Relaxed crystal structures

RbK2GdV2O8 (P-3m1), relaxed in r2SCAN:
{"group": "P-3m1", "cell": {"a": 5.979, "c": 7.654}, "sites": [["Rb", "1a", 0, 0, 0], ["K", "2d", "1/3", "2/3", 0.3109], ["Gd", "1b", 0, 0, 0.5], ["V", "2d", "1/3", "2/3", 0.7579], ["O", "2d", "1/3", "2/3", 0.9732], ["O", "6i", 0.1767, 0.8233, 0.6778]]}

Cs5GdO4 (Cm), relaxed in r2SCAN:
{"group": "Im", "cell": {"a": 7.496, "b": 12.079, "c": 7.621, "beta": 122.49}, "sites": [["Gd", "2a", 0.218, 0, 0.25], ["Cs", "2a", 0.2132, 0, 0.7444], ["Cs", "4b", 0.7588, 0.1587, 1.1661], ["Cs", "4b", 0.689, 0.1679, 0.6388], ["O", "2a", -0.0905, 0, -0.046], ["O", "2a", 0.4922, 0, 0.2234], ["O", "4b", 0.2267, 0.1414, 0.4339]]}

Cs5GdO4 (P21/m), relaxed in r2SCAN:
{"group": "P2_1/m", "cell": {"a": 7.331, "b": 12.072, "c": 7.653, "beta": 121.45}, "sites": [["Gd", "2e", 0.7484, 0.25, 0.1002], ["Cs", "2e", 0.7545, 0.25, 0.5964], ["Cs", "4f", 0.2813, 0.4164, 0.0103], ["Cs", "4f", 0.2262, 0.4113, 0.4893], ["O", "2e", 0.4364, 0.25, 0.8126], ["O", "2e", 0.0239, 0.25, 0.0648], ["O", "4f", 0.7612, 0.3914, 0.2858]]}
